Relaxed structures: Cu2GeS2Se

In Cu2GeS2Se, one Cu atom in 10 was replaced by Mg or Zn. All runs used one cell of 30 atoms, in which the atoms and the lattice relaxed.

Mg substituting for Cu in Cu2GeS2Se (Imm2), 1 in 10, relaxed in r2SCAN:
30
Lattice="-5.917 -5.6406 -2.6603 5.9167 -5.6489 2.6786 -7.8882 -0.0091 5.3365" pbc="T T T"
Se -3.933 -5.627 -1.441
Cu -3.912 -7.631 -0.016
Cu -0.013 -3.655 0.014
Cu -3.935 -3.635 0.026
Cu 0.003 -7.625 0.055
S -5.918 -7.423 1.109
S -1.979 -7.542 1.193
S 1.977 -7.546 1.2
S -5.899 -3.715 1.195
S -1.973 -3.747 1.188
S 1.952 -3.747 1.185
Ge -5.911 -5.578 2.412
Ge -2.01 -5.643 2.371
Ge 1.996 -5.64 2.371
Ge -9.838 -5.705 2.454
Mg -5.916 -9.274 2.686
Cu -1.921 -9.292 2.668
Cu -5.919 -2.013 2.74
Cu -2.009 -1.996 2.656
Se -0.007 -5.745 3.817
S -7.999 -9.429 3.947
S -3.831 -9.429 3.947
Se -7.865 -5.664 3.903
Se -3.944 -5.67 3.885
Se 3.919 -5.648 3.896
S -7.89 -1.91 3.871
S -3.942 -1.919 3.865
Cu -3.992 -3.678 5.327
Cu -3.941 -7.635 5.394
Ge -1.983 -5.708 7.801

Mg substituting for Cu in Cu2GeS2Se (Imm2), 1 in 10, relaxed in PBEsol:
30
Lattice="-5.883 -5.6059 -2.6366 5.8827 -5.6155 2.6572 -7.8424 -0.0102 5.2906" pbc="T T T"
Se -3.906 -5.59 -1.401
Cu -3.888 -7.582 -0.012
Cu -3.91 -3.616 0.027
Cu -0.016 -3.638 0.011
Cu 0.006 -7.582 0.056
S -5.883 -7.38 1.07
S -1.965 -7.52 1.17
S 1.966 -7.528 1.178
S -5.859 -3.662 1.171
S -1.961 -3.7 1.165
S 1.933 -3.698 1.16
Ge 1.984 -5.605 2.347
Ge -9.778 -5.677 2.433
Ge -1.999 -5.609 2.351
Ge -5.877 -5.537 2.39
Cu -1.899 -9.239 2.642
Cu -1.999 -1.984 2.639
Mg -5.882 -9.198 2.681
Cu -5.886 -1.991 2.715
Se -0.006 -5.717 3.806
S -7.846 -1.925 3.822
S -3.922 -1.938 3.819
S -7.978 -9.356 3.913
S -3.781 -9.356 3.911
Se -7.819 -5.636 3.901
Se -3.924 -5.642 3.88
Se 3.893 -5.618 3.892
Cu -3.92 -7.592 5.348
Cu -3.978 -3.666 5.281
Ge -1.973 -5.681 7.738

Mg substituting for Cu in Cu2GeS2Se (Imm2), 1 in 10, relaxed in r2SCAN+rVV10:
30
Lattice="-5.9018 -5.6165 -2.6427 5.9015 -5.6252 2.6616 -7.8681 -0.0094 5.3024" pbc="T T T"
Se -3.922 -5.602 -1.428
Cu -3.902 -7.598 -0.013
Cu -3.925 -3.621 0.028
Cu -0.014 -3.642 0.014
Cu 0.004 -7.595 0.056
S -5.902 -7.392 1.096
S -1.973 -7.513 1.181
S 1.972 -7.519 1.189
S -5.882 -3.693 1.183
S -1.967 -3.728 1.176
S 1.945 -3.727 1.172
Ge -9.812 -5.682 2.441
Ge -5.895 -5.552 2.397
Ge -2.005 -5.619 2.357
Ge 1.99 -5.616 2.356
Cu -2.004 -1.987 2.642
Cu -1.913 -9.252 2.652
Mg -5.901 -9.23 2.675
Cu -5.904 -1.999 2.723
Se -0.007 -5.719 3.797
S -7.871 -1.906 3.841
S -3.932 -1.915 3.836
S -7.983 -9.389 3.92
S -3.817 -9.389 3.918
Se -7.843 -5.642 3.883
Se -3.935 -5.648 3.864
Se 3.906 -5.625 3.876
Cu -3.984 -3.666 5.293
Cu -3.932 -7.605 5.361
Ge -1.98 -5.687 7.755

Mg substituting for Cu in Cu2GeS2Se (Imm2), 1 in 10, relaxed in HSE06:
30
Lattice="-5.9232 -5.6662 -2.6962 5.923 -5.6726 2.7103 -7.8973 -0.0069 5.4057" pbc="T T T"
Se -3.944 -5.656 -1.502
Cu -3.919 -7.664 -0.016
Cu -3.944 -3.655 0.03
Cu -0.007 -3.676 0.019
Cu 0.004 -7.649 0.051
S 1.979 -7.552 1.236
S -1.981 -7.548 1.227
S -5.924 -7.447 1.16
S -5.914 -3.76 1.234
S -1.975 -3.793 1.225
S 1.963 -3.794 1.222
Ge -2.012 -5.669 2.396
Ge 2.002 -5.668 2.398
Ge -5.919 -5.607 2.439
Ge -9.857 -5.723 2.477
Mg -5.923 -9.327 2.708
Cu -1.937 -9.335 2.704
Cu -2.009 -2.001 2.691
Cu -5.925 -2.016 2.773
Se -0.006 -5.756 3.831
Se -7.875 -5.683 3.904
Se -3.949 -5.688 3.888
Se 3.928 -5.672 3.901
S -7.9 -1.889 3.941
S -3.945 -1.893 3.937
S -7.979 -9.489 4.005
S -3.865 -9.49 4.003
Cu -3.983 -3.692 5.398
Cu -3.947 -7.66 5.46
Ge -1.982 -5.727 7.888

Zn substituting for Cu in Cu2GeS2Se (Imm2), 1 in 10, relaxed in r2SCAN:
30
Lattice="-5.894 -5.625 -2.6597 5.8938 -5.6266 2.6637 -7.8575 -0.0021 5.3209" pbc="T T T"
Se -3.935 -5.617 -1.435
Cu -3.911 -7.612 0
Cu 0 -7.587 0.03
Cu -3.933 -3.623 0.029
Cu 0.004 -3.637 0.022
S -5.893 -7.483 1.16
S -1.965 -7.509 1.191
S 1.959 -7.512 1.196
S -5.9 -3.739 1.183
S -1.965 -3.726 1.176
S 1.973 -3.726 1.177
Ge -9.835 -5.675 2.413
Ge -5.898 -5.594 2.424
Ge -1.993 -5.611 2.371
Ge 2.001 -5.612 2.372
Cu -1.972 -1.982 2.65
Zn -5.894 -9.275 2.656
Cu -1.958 -9.254 2.668
Cu -5.895 -2.015 2.698
Se 0.004 -5.681 3.839
S -7.859 -1.904 3.843
S -3.923 -1.903 3.831
S -7.887 -9.363 3.879
S -3.903 -9.371 3.881
Se -7.871 -5.622 3.876
Se -3.922 -5.637 3.876
Se 3.941 -5.614 3.871
Cu -3.934 -3.644 5.311
Cu -3.937 -7.604 5.361
Ge -1.954 -5.668 7.733

Zn substituting for Cu in Cu2GeS2Se (Imm2), 1 in 10, relaxed in PBEsol:
30
Lattice="-5.8544 -5.5904 -2.6386 5.8542 -5.5924 2.6433 -7.8044 -0.0025 5.2786" pbc="T T T"
Se -3.906 -5.581 -1.394
Cu -3.884 -7.563 0.001
Cu 0 -7.54 0.03
Cu -3.906 -3.604 0.028
Cu 0.003 -3.617 0.021
S -5.853 -7.451 1.129
S -1.951 -7.489 1.168
S 1.945 -7.491 1.174
S -5.859 -3.69 1.16
S -1.951 -3.678 1.152
S 1.958 -3.678 1.153
Ge -1.98 -5.577 2.348
Ge -9.767 -5.643 2.392
Ge -5.858 -5.557 2.402
Ge 1.987 -5.577 2.35
Zn -5.855 -9.215 2.638
Cu -1.944 -9.202 2.647
Cu -1.959 -1.967 2.631
Cu -5.856 -1.998 2.677
S -7.844 -9.283 3.843
S -3.867 -9.291 3.845
Se 0.003 -5.655 3.83
S -7.807 -1.918 3.799
S -3.897 -1.919 3.787
Se -7.817 -5.588 3.875
Se -3.896 -5.606 3.874
Se 3.912 -5.58 3.87
Cu -3.911 -7.558 5.32
Cu -3.907 -3.628 5.27
Ge -1.94 -5.636 7.673

Zn substituting for Cu in Cu2GeS2Se (Imm2), 1 in 10, relaxed in r2SCAN+rVV10:
30
Lattice="-5.8778 -5.6004 -2.6426 5.8776 -5.6021 2.6469 -7.8361 -0.0023 5.2874" pbc="T T T"
Se -3.925 -5.593 -1.421
Cu -3.9 -7.579 0.004
Cu 0 -7.554 0.031
Cu -3.922 -3.609 0.031
Cu 0.004 -3.622 0.023
S -5.877 -7.452 1.149
S -1.959 -7.48 1.179
S 1.954 -7.483 1.185
S -5.884 -3.72 1.171
S -1.959 -3.706 1.164
S 1.968 -3.706 1.165
Ge -9.808 -5.651 2.4
Ge -5.882 -5.569 2.411
Ge -1.987 -5.586 2.357
Ge 1.995 -5.587 2.358
Zn -5.879 -9.234 2.641
Cu -1.966 -1.971 2.635
Cu -1.954 -9.215 2.654
Cu -5.879 -2.004 2.681
Se 0.005 -5.657 3.817
S -7.838 -1.9 3.814
S -3.913 -1.899 3.802
S -7.867 -9.319 3.852
S -3.892 -9.328 3.854
Se -7.851 -5.598 3.856
Se -3.912 -5.614 3.856
Se 3.93 -5.589 3.851
Cu -3.927 -7.572 5.329
Cu -3.922 -3.63 5.278
Ge -1.949 -5.644 7.686

Zn substituting for Cu in Cu2GeS2Se (Imm2), 1 in 10, relaxed in HSE06:
30
Lattice="-5.9082 -5.6514 -2.6932 5.9079 -5.6516 2.6945 -7.877 -0.0009 5.3865" pbc="T T T"
Se -3.946 -5.645 -1.499
Cu -3.919 -7.644 0.002
Cu 0 -7.612 0.029
Cu 0.006 -3.657 0.026
Cu -3.942 -3.643 0.035
S -5.907 -7.502 1.208
S -1.969 -7.516 1.225
S 1.963 -7.52 1.232
S -5.917 -3.789 1.217
S -1.968 -3.772 1.213
S 1.981 -3.771 1.214
Ge -9.861 -5.696 2.437
Ge -1.998 -5.637 2.398
Ge 2.007 -5.639 2.398
Ge -5.914 -5.623 2.45
Zn -5.909 -9.328 2.685
Cu -1.967 -9.3 2.7
Cu -5.909 -2.022 2.729
Cu -1.977 -1.987 2.683
Se 0.005 -5.697 3.849
S -7.892 -9.432 3.937
S -3.927 -9.438 3.94
Se -3.935 -5.659 3.88
Se -7.892 -5.644 3.878
Se 3.953 -5.638 3.873
S -7.878 -1.883 3.91
S -3.933 -1.879 3.899
Cu -3.949 -7.629 5.426
Cu -3.943 -3.662 5.376
Ge -1.957 -5.691 7.819
